Relaxed crystal structures

SrSmCuS3 (Pnma), relaxed in r2SCAN:
{"group": "Pnma", "cell": {"a": 10.499, "b": 3.977, "c": 12.972}, "sites": [["Sr", "4c", 0.2154, 0.25, 0.0026], ["Sm", "4c", 0.4813, 0.25, 0.7639], ["Cu", "4c", 0.2687, 0.25, 0.2764], ["S", "4c", 0.1034, 0.25, 0.3952], ["S", "4c", 0.2375, 0.25, 0.6737], ["S", "4c", 0.4498, 0.25, 0.3802]]}

NaSrSmO3 (Imm2), relaxed in r2SCAN:
{"group": "Imm2", "cell": {"a": 3.553, "b": 4.821, "c": 10.875}, "sites": [["Sm", "2a", 0, 0, 0], ["Sr", "2a", 0, 0, 0.3205], ["Na", "2a", 0, 0, 0.6503], ["O", "2b", 0, 0.5, -0.0123], ["O", "2b", 0, 0.5, 0.359], ["O", "2b", 0, 0.5, 0.6482]]}

Sr2Ca3CdO6 (Fddd), relaxed in r2SCAN:
{"group": "Fddd", "origin": 2, "cell": {"a": 6.916, "b": 9.859, "c": 20.743}, "sites": [["Cd", "8a", 0.125, 0.125, 0.125], ["Ca", "8b", 0.125, 0.125, 0.625], ["Ca", "16g", 0.125, 0.125, 0.2916], ["Sr", "16g", 0.125, 0.125, 0.4572], ["O", "16f", 0.125, 0.3852, 0.125], ["O", "32h", 0.3688, 0.1165, 0.2061]]}

NaSrInO3 (C2/m), relaxed in r2SCAN:
{"group": "C2/m", "cell": {"a": 5.797, "b": 10.193, "c": 5.844, "beta": 107.71}, "sites": [["In", "4g", 0, 0.1633, 0], ["Na", "2b", 0, 0.5, 0], ["Na", "2c", 0, 0, 0.5], ["Sr", "4h", 0, 0.6596, 0.5], ["O", "4i", 0.2115, 0, 0.2242], ["O", "8j", 0.2501, 0.3197, 0.2207]]}

NaSrCaInO4 (P2/m), relaxed in r2SCAN:
{"group": "P2/m", "cell": {"a": 5.698, "b": 3.413, "c": 5.905, "beta": 107.85}, "sites": [["In", "1a", 0, 0, 0], ["Sr", "1g", 0.5, 0, 0.5], ["Ca", "1e", 0.5, 0.5, 0], ["Na", "1f", 0, 0.5, 0.5], ["O", "2m", 0.2458, 0, 0.7806], ["O", "2n", 0.2304, 0.5, 0.2262]]}

NaSrCaInO4 (P2/c), relaxed in r2SCAN:
{"group": "P2/c", "cell": {"a": 6.02, "b": 6.677, "c": 5.852, "beta": 110.12}, "sites": [["In", "2e", 0, 0.1227, 0.25], ["Ca", "2e", 0, 0.6318, 0.25], ["Sr", "2f", 0.5, 0.3621, 0.25], ["Na", "2f", 0.5, 0.8797, 0.25], ["O", "4g", 0.2139, 0.1112, 1.0044], ["O", "4g", 0.2282, 0.3671, 0.4864]]}

Na3Sr2Ca2In3O10 (C2/m), relaxed in r2SCAN:
{"group": "C2/m", "cell": {"a": 5.799, "b": 16.588, "c": 5.99, "beta": 110.03}, "sites": [["In", "2a", 0, 0, 0], ["In", "4g", 0, 0.402, 0], ["Ca", "4g", 0, 0.1972, 0], ["Na", "2d", 0, 0.5, 0.5], ["Na", "4h", 0, 0.0914, 0.5], ["Sr", "4h", 0, 0.3051, 0.5], ["O", "4i", 0.243, 0.5, 0.2062], ["O", "8j", 0.2514, 0.0944, 0.2157], ["O", "8j", 0.2374, 0.3049, 0.2281]]}

Na2SrIn2O5 (C2/m), relaxed in r2SCAN:
{"group": "C2/m", "cell": {"a": 5.779, "b": 16.549, "c": 5.949, "beta": 109.98}, "sites": [["Sr", "2a", 0, 0, 0], ["In", "4g", 0, 0.3967, 0], ["In", "4g", 0, 0.2016, 0], ["Sr", "2d", 0, 0.5, 0.5], ["Na", "4h", 0, 0.1093, 0.5], ["Na", "4h", 0, 0.294, 0.5], ["O", "4i", 0.2148, 0.5, 0.2187], ["O", "8j", 0.2572, 0.1106, 0.2251], ["O", "8j", 0.2434, 0.3007, 0.2073]]}

Na3Sr2CaIn3O9 (C2), relaxed in r2SCAN:
{"group": "C2", "cell": {"a": 5.761, "b": 30.039, "c": 5.916, "beta": 108.8}, "sites": [["Na", "2a", 0, 0, 0], ["In", "2a", 0, 0.1128, 0], ["In", "2a", 0, 0.2234, 0], ["Ca", "2a", 0, 0.333, 0], ["In", "2a", 0, 0.4463, 0], ["In", "2a", 0, 0.5574, 0], ["Ca", "2a", 0, 0.6669, 0], ["In", "2a", 0, 0.78, 0], ["In", "2a", 0, 0.8914, 0], ["Sr", "2b", 0, 0.0572, 0.5], ["Na", "2b", 0, 0.1681, 0.5], ["Na", "2b", 0, 0.2768, 0.5], ["Sr", "2b", 0, 0.3853, 0.5], ["Sr", "2b", 0, 0.5006, 0.5], ["Na", "2b", 0, 0.6145, 0.5], ["Sr", "2b", 0, 0.723, 0.5], ["Na", "2b", 0, 0.834, 0.5], ["Na", "2b", 0, 0.9433, 0.5], ["O", "4c", 0.2555, 0.0617, 0.2251], ["O", "4c", 0.221, 0.1683, 0.2199], ["O", "4c", 0.2451, 0.2765, 0.2165], ["O", "4c", 0.2466, 0.393, 0.216], ["O", "4c", 0.2211, 0.5017, 0.2168], ["O", "4c", 0.2476, 0.6102, 0.2152], ["O", "4c", 0.2454, 0.7265, 0.2157], ["O", "4c", 0.2191, 0.8341, 0.2179], ["O", "4c", 0.2547, 0.9417, 0.2238]]}

Na6Sr4CaCdIn6O18 (C2), relaxed in r2SCAN:
{"group": "C2", "cell": {"a": 5.761, "b": 29.994, "c": 5.9, "beta": 108.82}, "sites": [["Na", "2a", 0, 0, 0], ["In", "2a", 0, 0.1129, 0], ["In", "2a", 0, 0.2231, 0], ["Ca", "2a", 0, 0.3326, 0], ["In", "2a", 0, 0.4463, 0], ["In", "2a", 0, 0.5578, 0], ["Cd", "2a", 0, 0.6673, 0], ["In", "2a", 0, 0.7796, 0], ["In", "2a", 0, 0.8912, 0], ["Sr", "2b", 0, 0.0572, 0.5], ["Na", "2b", 0, 0.1678, 0.5], ["Na", "2b", 0, 0.2768, 0.5], ["Sr", "2b", 0, 0.3852, 0.5], ["Sr", "2b", 0, 0.5007, 0.5], ["Na", "2b", 0, 0.615, 0.5], ["Sr", "2b", 0, 0.7215, 0.5], ["Na", "2b", 0, 0.8331, 0.5], ["Na", "2b", 0, 0.9431, 0.5], ["O", "4c", 0.255, 0.0616, 0.2254], ["O", "4c", 0.2188, 0.1679, 0.2195], ["O", "4c", 0.2456, 0.276, 0.2179], ["O", "4c", 0.2466, 0.3928, 0.2159], ["O", "4c", 0.2214, 0.5018, 0.2168], ["O", "4c", 0.2468, 0.6104, 0.2152], ["O", "4c", 0.2464, 0.7263, 0.2153], ["O", "4c", 0.2195, 0.8338, 0.2181], ["O", "4c", 0.2546, 0.9416, 0.2239]]}

BaSr7Zn8O16 (Pm), relaxed in HSEsol:
{"group": "Pm", "cell": {"a": 5.79, "b": 6.64, "c": 11.309, "beta": 90.51}, "sites": [["Ba", "1a", 0.2881, 0, 0.6291], ["Sr", "1b", 0.2998, 0.5, 0.6299], ["Sr", "1a", 0.8016, 0, 0.8709], ["Sr", "1b", 0.8025, 0.5, 0.8715], ["Sr", "2c", 0.6928, 0.2505, 0.3682], ["Sr", "2c", 0.1874, 0.2499, 0.1302], ["Zn", "1a", 0.209, 0, 0.3641], ["Zn", "1b", 0.2093, 0.5, 0.3633], ["Zn", "1a", 0.7046, 0, 0.1309], ["Zn", "1b", 0.7041, 0.5, 0.13], ["Zn", "2c", 0.7809, 0.2529, 0.6342], ["Zn", "2c", 0.2866, 0.2532, 0.87], ["O", "1a", 0.9478, 0, 0.2577], ["O", "1b", 0.9471, 0.5, 0.2568], ["O", "1a", 0.4502, 0, 0.2399], ["O", "1b", 0.4502, 0.5, 0.2385], ["O", "2c", 0.0365, 0.2597, 0.7458], ["O", "2c", 0.5431, 0.2559, 0.7614], ["O", "2c", 0.262, 0.253, 0.4513], ["O", "2c", 0.7605, 0.249, 0.0415], ["O", "1a", 0.7489, 0, 0.5435], ["O", "1b", 0.7278, 0.5, 0.5418], ["O", "1a", 0.2319, 0, 0.9569], ["O", "1b", 0.2345, 0.5, 0.9617]]}
